Relaxed surfaces of Mg5Co2Ti7N14 (C2/m)

Miller indices refer to the conventional cell with roughly a = 36.4 Å, b = 3.0 Å, c = 6.0 Å, beta = 125.1°. A slab's termination, or an adsorbate's site, needn't be the most stable one. Unless it was free, the lattice is the bulk crystal's, which may come from another functional.

A (100) slab with H added as an adsorbate (8 Co, 1 H, 20 Mg, 56 N and 28 Ti atoms, net moment 1 μB), relaxed in r2SCAN with the first 64 atoms held:
113
Lattice="6.0025 0 0 0 12.0481 0 0 0 27.6081" pbc="T T F"
N 1.518 4.293 6.091
N 4.52 4.293 6.091
Mg 0.026 5.885 6.116
Mg 3.027 5.885 6.116
N 1.519 10.317 6.091
N 4.52 10.317 6.091
Mg 0.026 11.909 6.116
Mg 3.027 11.909 6.116
N 1.537 1.465 6.232
N 4.538 1.465 6.232
N 1.537 7.49 6.232
N 4.538 7.49 6.232
Ti 2.944 2.957 6.278
Ti 5.945 2.957 6.278
Ti 2.944 8.98 6.278
Ti 5.945 8.98 6.278
N 2.978 2.856 8.222
N 5.98 2.856 8.222
N 2.978 8.88 8.222
N 5.979 8.88 8.222
Ti 1.525 1.354 8.253
Ti 4.526 1.354 8.253
Mg 1.49 4.427 8.309
Mg 4.491 4.427 8.309
Ti 1.525 7.378 8.253
Ti 4.526 7.378 8.253
Mg 1.49 10.45 8.308
Mg 4.491 10.45 8.308
N 2.999 6.005 8.36
N 6 6.005 8.36
N 2.999 12.029 8.361
N 6 12.029 8.361
N 1.501 1.366 10.38
N 4.502 1.366 10.38
Mg 0 2.949 10.446
Mg 3.001 2.949 10.446
Ti 0 5.961 10.446
Ti 3.001 5.961 10.446
N 1.501 7.39 10.38
N 4.502 7.39 10.38
Mg 0 8.973 10.446
Mg 3.001 8.973 10.446
Ti 0 11.985 10.446
Ti 3.001 11.985 10.446
N 1.501 4.532 10.512
N 4.502 4.532 10.512
N 1.501 10.556 10.512
N 4.502 10.556 10.512
N 0 5.912 12.525
N 3.001 5.912 12.525
N 0 11.936 12.525
N 3.001 11.936 12.525
Mg 1.501 1.475 12.591
Mg 4.502 1.475 12.591
Ti 1.501 4.486 12.59
Ti 4.502 4.486 12.59
Mg 1.501 7.499 12.591
Mg 4.502 7.499 12.591
Ti 1.501 10.51 12.59
Ti 4.502 10.51 12.59
N 0 3.053 12.654
N 3.001 3.053 12.654
N 0 9.077 12.654
N 3.001 9.077 12.654
Mg 0.003 0.003 14.735
Mg 3.01 0.007 14.734
Ti 2.954 3.001 14.724
Ti 5.964 2.996 14.717
N 1.513 4.444 14.658
N 4.516 4.444 14.665
Mg 0.011 6.014 14.747
Mg 3.001 6.018 14.746
Ti 0.031 9.025 14.725
Ti 2.999 9.041 14.733
N 1.5 10.464 14.663
N 4.5 10.464 14.662
N 1.514 1.585 14.779
N 4.517 1.582 14.782
N 1.497 7.608 14.79
N 4.501 7.602 14.838
N 0.004 2.944 16.808
N 3.002 2.94 16.806
Co 1.495 4.507 16.813
Co 4.506 4.472 16.819
N 3.008 8.966 16.802
N 5.995 8.972 16.803
Co 4.513 10.521 16.811
Co 1.505 10.562 16.791
N 0.009 0.048 16.896
N 3.008 0.042 16.897
Ti 1.502 1.585 16.946
Ti 4.504 1.58 16.923
N 3.011 6.064 16.93
N 5.994 6.064 16.926
Ti 4.502 7.653 16.884
Ti 1.5 7.597 16.965
Ti 0.033 5.808 18.817
Ti 2.965 5.815 18.819
Co 0.218 9.006 18.839
Co 2.792 8.988 18.84
Ti 3.026 11.885 18.811
Ti 5.99 11.887 18.807
N 1.51 1.374 18.924
N 4.51 1.354 18.924
Co 3.014 2.912 18.921
Co 6 2.907 18.921
N 1.498 4.469 19.004
N 4.5 4.482 18.999
N 1.493 7.305 18.979
N 1.51 10.568 18.994
N 4.511 10.56 18.963
N 4.494 7.355 19.068
H 4.526 7.726 20.021

A (100) slab (8 Co, 20 Mg, 56 N and 28 Ti atoms), relaxed in r2SCAN with the first 64 atoms held:
112
Lattice="6.0025 0 0 0 12.0481 0 0 0 27.6081" pbc="T T F"
N 1.518 4.293 6.091
N 4.52 4.293 6.091
Mg 0.026 5.885 6.116
Mg 3.027 5.885 6.116
N 1.519 10.317 6.091
N 4.52 10.317 6.091
Mg 0.026 11.909 6.116
Mg 3.027 11.909 6.116
N 1.537 1.465 6.232
N 4.538 1.465 6.232
N 1.537 7.49 6.232
N 4.538 7.49 6.232
Ti 2.944 2.957 6.278
Ti 5.945 2.957 6.278
Ti 2.944 8.98 6.278
Ti 5.945 8.98 6.278
N 2.978 2.856 8.222
N 5.98 2.856 8.222
N 2.978 8.88 8.222
N 5.979 8.88 8.222
Ti 1.525 1.354 8.253
Ti 4.526 1.354 8.253
Mg 1.49 4.427 8.309
Mg 4.491 4.427 8.309
Ti 1.525 7.378 8.253
Ti 4.526 7.378 8.253
Mg 1.49 10.45 8.308
Mg 4.491 10.45 8.308
N 2.999 6.005 8.36
N 6 6.005 8.36
N 2.999 12.029 8.361
N 6 12.029 8.361
N 1.501 1.366 10.38
N 4.502 1.366 10.38
Mg 0 2.949 10.446
Mg 3.001 2.949 10.446
Ti 0 5.961 10.446
Ti 3.001 5.961 10.446
N 1.501 7.39 10.38
N 4.502 7.39 10.38
Mg 0 8.973 10.446
Mg 3.001 8.973 10.446
Ti 0 11.985 10.446
Ti 3.001 11.985 10.446
N 1.501 4.532 10.512
N 4.502 4.532 10.512
N 1.501 10.556 10.512
N 4.502 10.556 10.512
N 0 5.912 12.525
N 3.001 5.912 12.525
N 0 11.936 12.525
N 3.001 11.936 12.525
Mg 1.501 1.475 12.591
Mg 4.502 1.475 12.591
Ti 1.501 4.486 12.59
Ti 4.502 4.486 12.59
Mg 1.501 7.499 12.591
Mg 4.502 7.499 12.591
Ti 1.501 10.51 12.59
Ti 4.502 10.51 12.59
N 0 3.053 12.654
N 3.001 3.053 12.654
N 0 9.077 12.654
N 3.001 9.077 12.654
Ti 2.946 2.999 14.719
Ti 5.947 3.004 14.722
N 1.522 4.44 14.664
N 4.523 4.441 14.664
Mg 0.02 6.022 14.742
Mg 3.022 6.021 14.741
Ti 2.952 9.023 14.718
Ti 5.953 9.028 14.722
N 1.522 10.463 14.664
N 4.523 10.464 14.665
Mg 0.02 12.045 14.741
Mg 3.022 12.044 14.741
N 1.524 1.58 14.792
N 4.525 1.58 14.792
N 1.523 7.605 14.792
N 4.523 7.606 14.791
N 0.007 2.939 16.818
N 3.008 2.941 16.817
Co 1.511 4.504 16.821
Co 4.508 4.502 16.824
N 0.006 8.964 16.818
N 3.008 8.966 16.818
Co 1.512 10.527 16.821
Co 4.509 10.526 16.821
N 0.012 0.04 16.913
N 3.013 0.04 16.913
Ti 1.505 1.586 16.933
Ti 4.504 1.586 16.933
N 0.012 6.064 16.914
N 3.014 6.064 16.913
Ti 1.508 7.611 16.933
Ti 4.508 7.612 16.934
Ti 0.021 5.891 18.823
Ti 3.023 5.88 18.822
Ti 0.016 11.915 18.822
Ti 3.017 11.901 18.822
N 1.504 1.356 18.932
N 4.506 1.356 18.93
Co 0.001 2.964 18.928
Co 2.997 2.95 18.927
N 1.504 7.382 18.931
N 4.506 7.379 18.932
Co 2.998 8.977 18.929
Co 6.001 8.988 18.928
N 1.509 4.515 19.006
N 4.51 4.515 19.007
N 1.508 10.538 19.007
N 4.509 10.538 19.006

A (100) slab with OH added as an adsorbate (8 Co, 1 H, 20 Mg, 56 N, 1 O and 28 Ti atoms, net moment 3 μB), relaxed in r2SCAN with the first 64 atoms held:
114
Lattice="6.0025 0 0 0 12.0481 0 0 0 27.6081" pbc="T T F"
N 1.518 4.293 6.091
N 4.52 4.293 6.091
Mg 0.026 5.885 6.116
Mg 3.027 5.885 6.116
N 1.519 10.317 6.091
N 4.52 10.317 6.091
Mg 0.026 11.909 6.116
Mg 3.027 11.909 6.116
N 1.537 1.465 6.232
N 4.538 1.465 6.232
N 1.537 7.49 6.232
N 4.538 7.49 6.232
Ti 2.944 2.957 6.278
Ti 5.945 2.957 6.278
Ti 2.944 8.98 6.278
Ti 5.945 8.98 6.278
N 2.978 2.856 8.222
N 5.98 2.856 8.222
N 2.978 8.88 8.222
N 5.979 8.88 8.222
Ti 1.525 1.354 8.253
Ti 4.526 1.354 8.253
Mg 1.49 4.427 8.309
Mg 4.491 4.427 8.309
Ti 1.525 7.378 8.253
Ti 4.526 7.378 8.253
Mg 1.49 10.45 8.308
Mg 4.491 10.45 8.308
N 2.999 6.005 8.36
N 6 6.005 8.36
N 2.999 12.029 8.361
N 6 12.029 8.361
N 1.501 1.366 10.38
N 4.502 1.366 10.38
Mg 0 2.949 10.446
Mg 3.001 2.949 10.446
Ti 0 5.961 10.446
Ti 3.001 5.961 10.446
N 1.501 7.39 10.38
N 4.502 7.39 10.38
Mg 0 8.973 10.446
Mg 3.001 8.973 10.446
Ti 0 11.985 10.446
Ti 3.001 11.985 10.446
N 1.501 4.532 10.512
N 4.502 4.532 10.512
N 1.501 10.556 10.512
N 4.502 10.556 10.512
N 0 5.912 12.525
N 3.001 5.912 12.525
N 0 11.936 12.525
N 3.001 11.936 12.525
Mg 1.501 1.475 12.591
Mg 4.502 1.475 12.591
Ti 1.501 4.486 12.59
Ti 4.502 4.486 12.59
Mg 1.501 7.499 12.591
Mg 4.502 7.499 12.591
Ti 1.501 10.51 12.59
Ti 4.502 10.51 12.59
N 0 3.053 12.654
N 3.001 3.053 12.654
N 0 9.077 12.654
N 3.001 9.077 12.654
Mg 2.997 0 14.725
Ti 2.967 3.036 14.716
Ti 5.961 2.955 14.733
N 1.516 4.438 14.668
N 4.499 4.433 14.66
Mg 0.003 6.01 14.742
Mg 3.002 6.029 14.744
Ti 0.051 9.002 14.733
Ti 3.042 9.042 14.743
N 1.497 10.47 14.696
N 4.489 10.473 14.71
Mg 5.997 12.028 14.723
N 1.497 1.569 14.772
N 4.518 1.57 14.771
N 1.496 7.606 14.791
N 4.499 7.606 14.792
N 2.989 2.89 16.799
N 5.983 2.914 16.796
Co 1.462 4.452 16.807
Co 4.515 4.495 16.797
N 0.027 8.988 16.768
N 2.994 9.022 16.787
Co 1.488 10.52 16.783
Co 4.449 10.538 16.836
N 2.961 0.02 16.882
Ti 1.569 1.487 16.88
Ti 4.454 1.533 16.901
N 3.009 6.074 16.902
N 5.999 6.085 16.899
Ti 1.523 7.641 16.936
Ti 4.53 7.622 16.921
N 5.976 11.992 16.861
N 4.505 10.421 18.731
Ti 5.933 11.932 18.728
Ti 0.004 5.878 18.8
Ti 3.001 5.866 18.8
N 1.46 10.462 18.784
N 1.475 1.299 18.88
N 4.556 1.343 18.883
Co 3.07 2.94 18.895
Co 0.021 2.968 18.861
N 1.517 7.36 18.934
N 4.529 7.368 18.928
Co 3.04 8.886 18.886
Co 0.007 8.952 18.868
N 1.524 4.49 18.957
N 4.513 4.494 18.97
Ti 2.854 11.876 19.057
O 3.058 11.788 20.889
H 3.659 0.212 21.467

A (100) slab (8 Co, 20 Mg, 56 N and 28 Ti atoms, net moment 2 μB), relaxed in r2SCAN with the first 64 atoms held:
112
Lattice="6.0025 0 0 0 12.0481 0 0 0 27.6081" pbc="T T F"
N 1.518 4.293 6.091
N 4.52 4.293 6.091
Mg 0.026 5.885 6.116
Mg 3.027 5.885 6.116
N 1.519 10.317 6.091
N 4.52 10.317 6.091
Mg 0.026 11.909 6.116
Mg 3.027 11.909 6.116
N 1.537 1.465 6.232
N 4.538 1.465 6.232
N 1.537 7.49 6.232
N 4.538 7.49 6.232
Ti 2.944 2.957 6.278
Ti 5.945 2.957 6.278
Ti 2.944 8.98 6.278
Ti 5.945 8.98 6.278
N 2.978 2.856 8.222
N 5.98 2.856 8.222
N 2.978 8.88 8.222
N 5.979 8.88 8.222
Ti 1.525 1.354 8.253
Ti 4.526 1.354 8.253
Mg 1.49 4.427 8.309
Mg 4.491 4.427 8.309
Ti 1.525 7.378 8.253
Ti 4.526 7.378 8.253
Mg 1.49 10.45 8.308
Mg 4.491 10.45 8.308
N 2.999 6.005 8.36
N 6 6.005 8.36
N 2.999 12.029 8.361
N 6 12.029 8.361
N 1.501 1.366 10.38
N 4.502 1.366 10.38
Mg 0 2.949 10.446
Mg 3.001 2.949 10.446
Ti 0 5.961 10.446
Ti 3.001 5.961 10.446
N 1.501 7.39 10.38
N 4.502 7.39 10.38
Mg 0 8.973 10.446
Mg 3.001 8.973 10.446
Ti 0 11.985 10.446
Ti 3.001 11.985 10.446
N 1.501 4.532 10.512
N 4.502 4.532 10.512
N 1.501 10.556 10.512
N 4.502 10.556 10.512
N 0 5.912 12.525
N 3.001 5.912 12.525
N 0 11.936 12.525
N 3.001 11.936 12.525
Mg 1.501 1.475 12.591
Mg 4.502 1.475 12.591
Ti 1.501 4.486 12.59
Ti 4.502 4.486 12.59
Mg 1.501 7.499 12.591
Mg 4.502 7.499 12.591
Ti 1.501 10.51 12.59
Ti 4.502 10.51 12.59
N 0 3.053 12.654
N 3.001 3.053 12.654
N 0 9.077 12.654
N 3.001 9.077 12.654
N 1.49 10.463 14.649
Ti 2.977 3.011 14.71
Ti 5.974 2.998 14.712
N 1.504 4.436 14.663
N 4.503 4.436 14.658
Mg 3.003 6.026 14.74
Mg 5.998 6.025 14.739
Ti 0.053 9.031 14.739
Ti 3.045 9.03 14.739
N 4.491 10.469 14.712
Mg 2.992 12.041 14.735
Mg 5.993 12.039 14.732
N 1.499 1.583 14.784
N 4.503 1.578 14.786
N 1.497 7.596 14.788
N 4.496 7.608 14.796
N 2.993 2.93 16.807
N 5.981 2.928 16.807
Co 1.49 4.49 16.814
Co 4.497 4.515 16.812
N 0.038 8.954 16.803
N 3.003 8.982 16.803
Co 4.492 10.474 16.791
Co 1.486 10.553 16.808
N 2.946 0.041 16.884
Ti 1.509 1.596 16.902
Ti 4.499 1.574 16.905
N -0.001 6.059 16.905
N 3.004 6.056 16.905
Ti 1.524 7.591 16.916
Ti 4.527 7.65 16.933
N 5.955 12.045 16.882
Ti 2.993 5.877 18.811
Ti 5.989 5.872 18.811
N 4.494 10.474 18.825
Ti 2.921 11.909 18.77
Ti 5.934 11.877 18.765
N 1.504 1.341 18.903
N 4.504 1.309 18.911
Co 0.031 2.941 18.91
Co 3.038 2.95 18.912
N 1.523 7.359 18.932
N 4.523 7.37 18.926
Co 0.064 8.943 18.913
Co 2.993 8.953 18.914
N 1.515 4.499 18.985
N 4.516 4.491 18.999
N 1.494 10.507 19.003
